Relaxed surfaces of K3Se3I3Br6Bi4Ca12 (Pm-3n)

Miller indices refer to the conventional cell with roughly a = 12.8 Å. A slab's termination, or an adsorbate's site, needn't be the most stable one. Unless it was free, the lattice is the bulk crystal's, which may come from another functional.

A (100) slab (8 Bi, 12 Br, 24 Ca, 6 I, 6 K and 6 Se atoms), relaxed in r2SCAN with the first 31 atoms held:
62
Lattice="12.6752 0 0 0 12.6752 0 0 0 25.272" pbc="T T F"
Ca 6.338 3.345 10.743
Ca 6.338 9.33 10.743
Ca 0 3.374 10.772
Ca 0 9.301 10.772
Br 0 0 10.865
I 6.338 0 10.949
Bi 3.169 3.169 10.949
Bi 9.506 3.169 10.949
Se 0 6.338 10.949
Bi 3.169 9.506 10.949
Bi 9.506 9.506 10.949
Br 6.338 6.338 11.032
Ca 2.963 6.338 11.125
Ca 9.712 6.338 11.125
Ca 2.992 0 11.154
Ca 9.683 0 11.154
K 0 0 14.118
Se 3.169 0 14.118
K 6.338 0 14.118
Se 9.506 0 14.118
Ca 3.345 2.963 14.118
Ca 9.33 2.963 14.118
I 0 3.169 14.118
Br 6.338 3.252 14.118
K 0 6.338 14.118
Br 3.252 6.338 14.118
Br 9.423 6.338 14.118
Br 6.338 9.423 14.118
I 0 9.506 14.118
Ca 3.345 9.712 14.118
Ca 9.33 9.712 14.118
I 3.162 6.338 7.202
I 9.513 6.338 7.202
K 6.338 0 7.411
K 0 6.338 7.734
K 6.338 6.338 7.703
Br 3.14 0 7.842
Br 9.536 0 7.842
Br 0 3.12 7.811
Se 6.338 3.141 7.808
Se 6.338 9.534 7.808
Br 0 9.555 7.811
Ca 3.429 2.998 7.958
Ca 9.246 2.998 7.958
Ca 3.429 9.678 7.958
Ca 9.246 9.678 7.958
Ca 3.051 0 17.037
Ca 9.624 0 17.037
Ca 2.958 6.338 17.111
Ca 9.717 6.338 17.111
Ca 6.338 3.38 17.164
Ca 6.338 9.295 17.164
Bi 3.182 3.173 17.31
Bi 9.493 3.173 17.31
Se 0 6.338 17.33
Br 6.338 6.338 17.259
Bi 3.182 9.502 17.31
Bi 9.493 9.502 17.31
Br 0 0 17.374
Ca 0 3.446 17.361
Ca 0 9.23 17.361
I 6.338 0 17.579

A (211) slab (16 Bi, 24 Br, 48 Ca, 12 I, 12 K and 12 Se atoms), relaxed in r2SCAN with the first 48 atoms held:
124
Lattice="17.9255 0 0 0 21.9542 0 0 0 28.5649" pbc="T T F"
Ca 6.577 3.676 12.761
Ca 11.349 14.653 12.761
Ca 15.81 3.438 12.893
Ca 2.116 14.415 12.893
Ca 2.386 3.88 13.049
I 2.241 9.148 12.989
Se 15.685 9.148 12.989
Br 6.781 9.196 12.955
Br 11.144 9.196 12.955
Ca 15.539 14.857 13.049
Se 2.241 20.125 12.989
I 15.685 20.125 12.989
Br 6.781 20.173 12.955
Br 11.144 20.173 12.955
Ca 11.079 3.676 13.229
Ca 6.847 14.653 13.229
Br 8.963 1.781 14.214
Br 8.963 12.758 14.214
Bi 4.481 1.83 14.282
Bi 13.444 1.83 14.282
K 4.481 7.318 14.282
Ca 9.233 7.301 14.294
K 13.444 7.318 14.282
Ca 17.655 7.335 14.271
Bi 4.481 12.807 14.282
Bi 13.444 12.807 14.282
Ca 0.27 18.312 14.271
K 4.481 18.295 14.282
Ca 8.693 18.278 14.294
K 13.444 18.295 14.282
Br 0 1.878 14.351
Br 0 12.855 14.351
Ca 15.81 10.96 15.336
Ca 2.116 21.937 15.336
Ca 6.577 10.756 15.516
Ca 11.349 21.734 15.516
Br 2.182 5.44 15.61
Br 15.744 5.44 15.61
I 6.722 5.489 15.576
Se 11.203 5.489 15.576
Br 2.182 16.417 15.61
Br 15.744 16.417 15.61
Se 6.722 16.466 15.576
I 11.203 16.466 15.576
Ca 6.847 0.221 15.672
Ca 11.079 11.198 15.672
Ca 2.386 10.96 15.804
Ca 15.539 21.937 15.804
Br 15.905 16.151 7.947
Br 2.155 16.558 8.134
Ca 15.581 21.509 8.484
Ca 2.23 10.539 8.612
K 4.739 14.537 8.838
K 13.041 14.761 8.847
Bi 4.693 8.981 9.037
Br 17.863 19.926 9.11
Bi 13.155 19.993 9.077
Br 17.874 8.848 9.15
Ca 0.144 14.778 9.276
Ca 0.038 3.19 9.618
I 2.682 1.665 10.087
I 15.527 12.71 10.068
Se 2.194 12.844 10.196
Ca 15.412 17.937 10.215
Se 15.75 1.719 10.314
Ca 1.958 18.199 10.536
Ca 2.639 7.179 10.552
Br 11.451 12.583 10.564
Br 6.708 12.984 10.74
Ca 6.6 7.13 10.793
Ca 15.907 7.429 10.816
Ca 11.328 18.152 10.858
I 13.642 5.378 11.389
Ca 4.735 11.146 11.511
I 4.373 16.492 11.545
Bi 0.112 5.41 11.605
Ca 13.495 21.852 11.604
Se 4.465 5.352 11.741
Bi 8.98 5.358 11.717
K 17.84 11.099 11.713
Se 13.475 16.375 11.666
K 0.139 21.94 11.687
Bi 8.954 16.504 11.759
Bi 17.823 16.451 11.817
Ca 13.291 10.944 11.959
Ca 4.422 21.641 12.16
Ca 13.384 3.972 16.405
Ca 4.329 14.669 16.606
Bi 8.861 9.163 16.748
Bi 17.917 9.109 16.806
Bi 0.017 20.255 16.848
Se 13.428 20.261 16.824
K 9.101 3.673 16.878
Se 4.512 9.239 16.898
K 8.877 14.514 16.852
Ca 4.532 3.761 16.961
I 13.335 9.121 17.02
Bi 9.075 20.203 16.96
Ca 13.698 14.467 17.054
I 4.679 20.235 17.176
Ca 2.365 7.462 17.707
Ca 6.945 18.184 17.749
Br 15.67 12.629 17.824
Ca 15.562 18.483 17.772
Ca 10.921 7.414 18.029
Br 2.488 13.03 18.001
Ca 11.602 18.434 18.013
Se 6.787 1.94 18.251
Ca 6.45 7.676 18.35
Se 11.156 12.769 18.369
I 11.645 1.994 18.478
I 6.565 12.904 18.497
Ca 9 0.469 18.947
Ca 9.107 10.835 19.289
Br 8.911 16.765 19.415
Bi 4.192 5.62 19.488
Br 8.901 5.687 19.455
Bi 13.656 16.632 19.528
K 4.078 10.853 19.717
K 13.702 11.076 19.727
Ca 11.193 15.074 19.952
Ca 6.618 4.104 20.081
Br 11.118 9.055 20.431
Br 6.943 9.462 20.618

A (310) slab (24 Bi, 36 Br, 72 Ca, 18 I, 18 K and 18 Se atoms), relaxed in r2SCAN with the first 80 atoms held:
186
Lattice="12.6752 0 0 0 40.0826 0 0 0 29.5889" pbc="T T F"
Ca 3.345 35.007 12.595
Ca 9.33 35.007 12.595
Ca 2.963 5.178 12.734
Ca 9.712 5.178 12.734
Se 0 5.01 12.79
Br 6.338 5.09 12.764
Se 6.338 15.031 12.79
Br 0 25.131 12.764
I 6.338 25.052 12.79
I 0 35.072 12.79
Br 0 15.057 12.87
Ca 2.992 24.857 12.855
Ca 9.683 24.857 12.855
Br 6.338 35.099 12.87
Ca 3.374 15.087 12.958
Ca 9.301 15.087 12.958
Ca 0 12.127 13.542
Ca 6.338 12.164 13.56
K 0 2.004 13.792
I 3.169 2.004 13.792
K 6.338 2.004 13.792
I 9.506 2.004 13.792
Bi 3.169 12.025 13.792
Bi 9.506 12.025 13.792
K 0 22.045 13.792
Se 3.169 22.045 13.792
K 6.338 22.045 13.792
Se 9.506 22.045 13.792
Bi 3.169 32.066 13.792
Bi 9.506 32.066 13.792
Ca 6.338 31.927 14.025
Ca 0 31.964 14.043
Ca 3.374 29.004 14.627
Ca 9.301 29.004 14.627
Br 6.338 8.992 14.715
Ca 2.992 19.234 14.729
Ca 9.683 19.234 14.729
Br 0 29.033 14.715
I 0 9.019 14.794
Br 0 18.96 14.821
I 6.338 19.039 14.794
Se 6.338 29.06 14.794
Br 6.338 39.001 14.821
Se 0 39.081 14.794
Ca 2.963 38.913 14.85
Ca 9.712 38.913 14.85
Ca 3.345 9.084 14.989
Ca 9.33 9.084 14.989
Ca 0 5.78 15.657
Ca 6.338 5.762 15.694
Bi 3.169 6.012 15.797
Bi 9.506 6.012 15.797
Br 3.085 16.033 15.797
K 6.338 16.033 15.797
Br 9.59 16.033 15.797
Bi 3.169 26.054 15.797
Bi 9.506 26.054 15.797
K 0 36.074 15.797
Br 3.252 36.074 15.797
Br 9.423 36.074 15.797
Ca 0 26.286 15.936
Ca 6.338 26.305 15.899
Ca 3.345 22.982 16.604
Ca 9.33 22.982 16.604
Ca 2.963 33.236 16.743
Ca 9.712 33.236 16.743
Se 6.338 3.006 16.799
I 6.338 13.027 16.799
Br 0 13.106 16.772
I 0 23.048 16.799
Se 0 33.068 16.799
Br 6.338 33.148 16.772
Br 0 3.033 16.878
Ca 2.992 12.832 16.864
Ca 9.683 12.832 16.864
Br 6.338 23.074 16.878
Ca 3.374 3.062 16.966
Ca 9.301 3.062 16.966
Ca 0 0.103 17.55
Ca 6.338 0.139 17.568
K 6.338 0.427 7.469
Br 3.184 39.667 7.86
Br 9.491 39.667 7.86
I 6.338 37.238 8.513
Br 0 37.197 8.96
Ca 3.023 37.064 9.069
Ca 9.652 37.064 9.069
K 0 34.071 9.36
K 0 13.957 9.628
K 6.338 34.192 9.603
I 3.173 13.667 9.678
I 9.502 13.667 9.678
K 6.338 13.957 9.658
Bi 3.143 4.149 9.755
Bi 9.532 4.149 9.755
Se 3.146 34.178 9.778
Se 9.53 34.178 9.778
Ca 0 3.711 10.141
Ca 6.338 3.856 10.132
I 6.338 30.996 10.302
Ca 3.352 1.025 10.438
Ca 9.323 1.025 10.438
I 0 20.953 10.515
Br 0 0.868 10.708
Se 6.338 1.008 10.665
Br 6.338 20.773 10.765
Br 0 31.133 10.783
Ca 2.979 31.595 10.809
Ca 9.696 31.595 10.809
Se 0 10.966 10.877
Br 6.338 10.986 10.907
K 0 7.656 10.987
Ca 2.887 10.819 11.032
Ca 9.788 10.819 11.032
Ca 3.29 20.816 11.235
Ca 9.385 20.816 11.235
Bi 3.129 17.904 11.706
Bi 9.546 17.904 11.706
K 6.338 28.089 11.702
Br 3.159 27.639 11.824
Br 9.516 27.639 11.824
Ca 6.338 38.408 11.813
Ca 6.338 17.81 11.937
Bi 3.195 38.122 11.885
Bi 9.48 38.122 11.885
Ca 0 38.268 11.949
Br 3.155 8.178 12.14
Br 9.52 8.178 12.14
Ca 0 17.93 12.087
I 3.168 30.077 17.628
I 9.507 30.077 17.628
Bi 3.175 19.996 17.76
Bi 9.5 19.996 17.76
Bi 3.163 0.084 17.916
Bi 9.512 0.084 17.916
K 6.338 9.854 17.886
K 0 30.11 17.868
K 6.338 30.095 17.85
K 0 10.037 17.982
Se 3.173 10.027 17.996
Se 9.502 10.027 17.996
Ca 0 20.025 18.181
Ca 6.338 19.959 18.287
Ca 3.04 7.233 18.507
Ca 9.636 7.233 18.507
Ca 3.405 16.996 18.538
Ca 9.271 16.996 18.538
Br 0 17.058 18.709
Se 0 27.052 18.734
Ca 3.372 37.079 18.652
Ca 9.303 37.079 18.652
Br 6.338 37.197 18.738
Br 0 6.922 18.834
Se 6.338 17.067 18.823
Br 6.338 26.977 18.764
Ca 2.971 27.007 18.943
Ca 9.704 27.007 18.943
I 0 37.259 19.068
I 6.338 6.79 19.218
Br 3.158 23.969 19.497
Br 9.517 23.969 19.497
Ca 0 14.292 19.552
Ca 0 34.014 19.551
Ca 6.338 14.363 19.736
Ca 6.338 33.904 19.659
Bi 3.134 14.213 19.843
Bi 9.541 14.213 19.843
Bi 3.175 34.168 19.802
Bi 9.501 34.168 19.802
Ca 3.299 11.347 20.508
Ca 9.376 11.347 20.508
Ca 2.846 21.403 20.473
Ca 9.829 21.403 20.473
K 0 24.499 20.639
Se 0 21.179 20.792
Ca 3.428 31.155 20.829
Se 6.338 31.224 20.82
Ca 9.247 31.155 20.829
Br 6.338 11.362 20.875
Br 6.338 21.095 20.861
Br 0 31.345 20.871
I 0 11.221 21.199
Ca 0 28.485 21.377
Ca 6.338 28.427 21.5
Bi 3.13 28.146 21.83
Bi 9.545 28.146 21.83

A (210) slab (16 Bi, 24 Br, 48 Ca, 12 I, 12 K and 12 Se atoms), relaxed in r2SCAN with the first 47 atoms held:
124
Lattice="12.6752 0 0 0 28.3427 0 0 0 27.0467" pbc="T T F"
Ca 0 18.489 11.843
Ca 6.338 18.528 11.856
Ca 2.963 11.495 12.027
Ca 9.712 11.495 12.027
Ca 2.992 25.692 12.014
Ca 9.683 25.692 12.014
Bi 3.169 4.251 12.106
Bi 9.506 4.251 12.106
Se 0 11.337 12.106
Br 6.338 11.412 12.069
Bi 3.169 18.423 12.106
Bi 9.506 18.423 12.106
Br 0 25.434 12.144
I 6.338 25.508 12.106
Ca 0 4.501 12.211
Ca 6.338 4.514 12.172
Ca 3.345 1.325 13.339
Ca 9.33 1.325 13.339
Br 6.338 15.551 13.449
I 0 1.417 13.523
K 0 8.503 13.523
I 3.169 8.503 13.523
K 6.338 8.503 13.523
I 9.506 8.503 13.523
I 0 15.588 13.523
Br 3.085 22.674 13.523
K 6.338 22.674 13.523
Br 9.59 22.674 13.523
Br 6.338 1.455 13.598
Ca 3.345 15.68 13.707
Ca 9.33 15.68 13.707
Ca 0 12.504 14.836
Se 0 5.669 14.94
Ca 6.338 12.491 14.874
Bi 3.169 12.754 14.94
Bi 9.506 12.754 14.94
I 6.338 19.84 14.94
Br 0 19.915 14.903
Bi 3.169 26.926 14.94
Bi 9.506 26.926 14.94
Ca 2.963 5.511 15.019
Ca 9.712 5.511 15.019
Br 6.338 5.594 14.978
Ca 2.992 19.656 15.032
Ca 9.683 19.656 15.032
Ca 6.338 26.821 15.19
Ca 0 26.86 15.203
I 0 26.675 7.492
Br 6.338 26.584 7.836
Ca 3.305 26.648 8.21
Ca 9.37 26.648 8.21
I 6.338 3.002 8.821
Br 0 2.917 9.222
Bi 3.137 10.005 9.193
Bi 9.538 10.005 9.193
Bi 3.135 23.898 9.258
Bi 9.54 23.898 9.258
Se 0 16.963 9.357
Br 6.338 17.037 9.382
Ca 6.338 23.762 9.399
Ca 3.041 2.689 9.594
Ca 9.634 2.689 9.594
Ca 6.338 9.752 9.591
Ca 2.853 16.734 9.626
Ca 9.823 16.734 9.626
Ca 0 23.879 9.555
Ca 0 9.713 9.691
K 0 13.762 10.04
K 0 28.307 10.507
Se 3.172 28.321 10.501
Se 9.503 28.321 10.501
K 6.338 0.162 10.58
Br 0 6.921 10.626
Ca 3.447 7.281 10.647
Ca 9.229 7.281 10.647
Se 6.338 7.013 10.693
Se 6.338 21.233 10.707
Br 0 21.283 10.819
Br 3.177 14.32 10.97
Br 9.498 14.32 10.97
Ca 3.402 21.33 10.975
Ca 9.273 21.33 10.975
Br 3.164 2.644 16.05
Br 9.512 2.644 16.05
Se 6.338 10.004 16.444
Br 0 10.063 16.425
K 6.338 16.826 16.42
Ca 3.374 24.139 16.351
Ca 9.301 24.139 16.351
K 0 16.968 16.545
Se 3.168 16.998 16.504
Se 9.507 16.998 16.504
Br 0 24.133 16.505
Se 6.338 24.133 16.461
Ca 3.366 9.947 16.721
Ca 9.309 9.947 16.721
K 0 3.251 17.028
Ca 6.338 7.216 17.382
Ca 0 7.308 17.377
Ca 2.89 0.182 17.497
Ca 9.785 0.182 17.497
Ca 0 21.324 17.5
Ca 3.016 14.079 17.61
Ca 9.659 14.079 17.61
Ca 6.338 21.464 17.62
Br 6.338 0.031 17.656
Se 0 0.051 17.685
Br 0 14.052 17.721
Bi 3.155 6.985 17.825
Bi 9.52 6.985 17.825
Bi 3.134 21.415 17.811
Bi 9.541 21.415 17.811
I 6.338 14.222 18.374
Ca 3.313 18.611 18.782
Ca 9.362 18.611 18.782
Br 3.186 11.702 19.129
Br 9.49 11.702 19.129
Br 6.338 18.761 19.187
I 3.175 25.935 19.29
I 9.5 25.935 19.29
K 6.338 25.633 19.381
I 0 18.656 19.543
K 0 25.691 19.47
K 6.338 10.938 19.559

A (100) slab (16 Bi, 24 Br, 48 Ca, 12 I, 12 K and 12 Se atoms), relaxed in r2SCAN:
124
Lattice="12.6752 0 0 0 25.3505 0 0 0 28.2352" pbc="T T F"
K 0 19.147 7.301
I 6.338 15.612 7.531
K 6.338 19.005 7.467
K 6.338 0.444 7.58
I 6.338 22.316 7.641
Br 3.192 24.902 7.712
Br 9.483 24.902 7.712
Br 0 15.909 7.752
Se 3.153 19.145 7.849
Se 9.522 19.145 7.849
Ca 3.018 16.392 8.018
Ca 9.657 16.392 8.018
Br 0 22.24 8.029
Ca 3.025 22.051 8.101
Ca 9.65 22.051 8.101
Ca 3.361 0.078 10.587
Ca 9.314 0.078 10.587
I 0 6.32 10.615
Se 6.338 0.115 10.802
Bi 3.175 9.433 10.809
Bi 9.5 9.433 10.809
Br 6.338 18.825 10.828
I 0 18.973 10.826
Ca 3.362 19.04 10.82
Ca 9.314 19.04 10.82
Br 0 0.025 10.851
Bi 3.188 3.22 10.869
Bi 9.487 3.22 10.869
Br 0 12.629 10.87
Ca 6.338 15.529 10.929
Ca 3.46 12.531 11.004
Ca 9.216 12.531 11.004
Se 6.338 12.596 10.973
Bi 3.167 15.752 10.957
Bi 9.508 15.752 10.957
Ca 6.338 22.545 11.018
Ca 3.37 6.32 11.142
Br 6.338 6.33 11.107
Ca 9.305 6.32 11.142
Ca 0 15.64 11.14
Bi 3.198 22.207 11.121
Bi 9.477 22.207 11.121
Ca 0 3.062 11.237
Ca 0 9.574 11.222
Ca 6.338 9.628 11.212
Ca 0 22.339 11.163
Ca 6.338 3.071 11.315
K 0 6.318 14.039
Ca 2.983 9.36 14.001
Ca 9.692 9.36 14.001
Br 6.338 15.91 13.969
Br 3.259 18.976 14.043
Br 9.416 18.976 14.043
K 6.338 25.345 14.029
I 3.169 0.003 14.054
I 9.506 0.003 14.054
Ca 2.982 3.272 14.062
Ca 9.693 3.272 14.062
Se 0 9.476 14.121
K 0 12.648 14.133
Se 0 15.83 14.068
Br 6.338 22.102 14.057
Se 0 22.151 14.114
K 0 25.324 14.102
Se 0 3.155 14.167
Br 3.259 6.301 14.192
Br 9.416 6.301 14.192
Br 6.338 9.427 14.179
I 3.169 12.679 14.181
K 6.338 12.669 14.207
I 9.506 12.679 14.181
Ca 2.982 15.947 14.173
Ca 9.693 15.947 14.173
K 0 18.993 14.196
Ca 2.983 22.035 14.234
Ca 9.692 22.035 14.234
Br 6.338 3.235 14.266
Ca 6.338 15.746 16.92
Ca 0 15.737 16.998
Ca 0 22.249 17.013
Ca 6.338 22.303 17.023
Ca 0 2.965 17.096
Bi 3.198 9.531 17.114
Bi 9.477 9.531 17.114
Ca 0 9.664 17.073
Ca 3.37 18.995 17.094
Br 6.338 19.005 17.129
Ca 9.305 18.995 17.094
Ca 6.338 9.87 17.217
Ca 3.46 25.207 17.232
Ca 9.216 25.207 17.232
Ca 6.338 2.854 17.307
Bi 3.167 3.077 17.279
Bi 9.508 3.077 17.279
Se 6.338 25.271 17.262
Br 6.338 6.15 17.408
I 0 6.298 17.41
Ca 3.362 6.365 17.416
Ca 9.314 6.365 17.416
Br 0 12.701 17.384
Se 6.338 12.79 17.433
Bi 3.188 15.895 17.366
Bi 9.487 15.895 17.366
Bi 3.175 22.108 17.427
Bi 9.5 22.108 17.427
Br 0 25.304 17.366
Ca 3.361 12.753 17.648
Ca 9.314 12.753 17.648
I 0 18.995 17.62
Ca 3.025 9.376 20.135
Ca 9.65 9.376 20.135
Ca 3.018 3.717 20.217
Ca 9.657 3.717 20.217
Br 0 9.565 20.206
Se 3.153 6.469 20.386
Se 9.522 6.469 20.386
Br 0 3.234 20.483
Br 3.192 12.226 20.523
Br 9.483 12.226 20.523
I 6.338 9.641 20.594
I 6.338 2.936 20.704
K 6.338 13.119 20.655
K 6.338 6.33 20.769
K 0 6.471 20.934
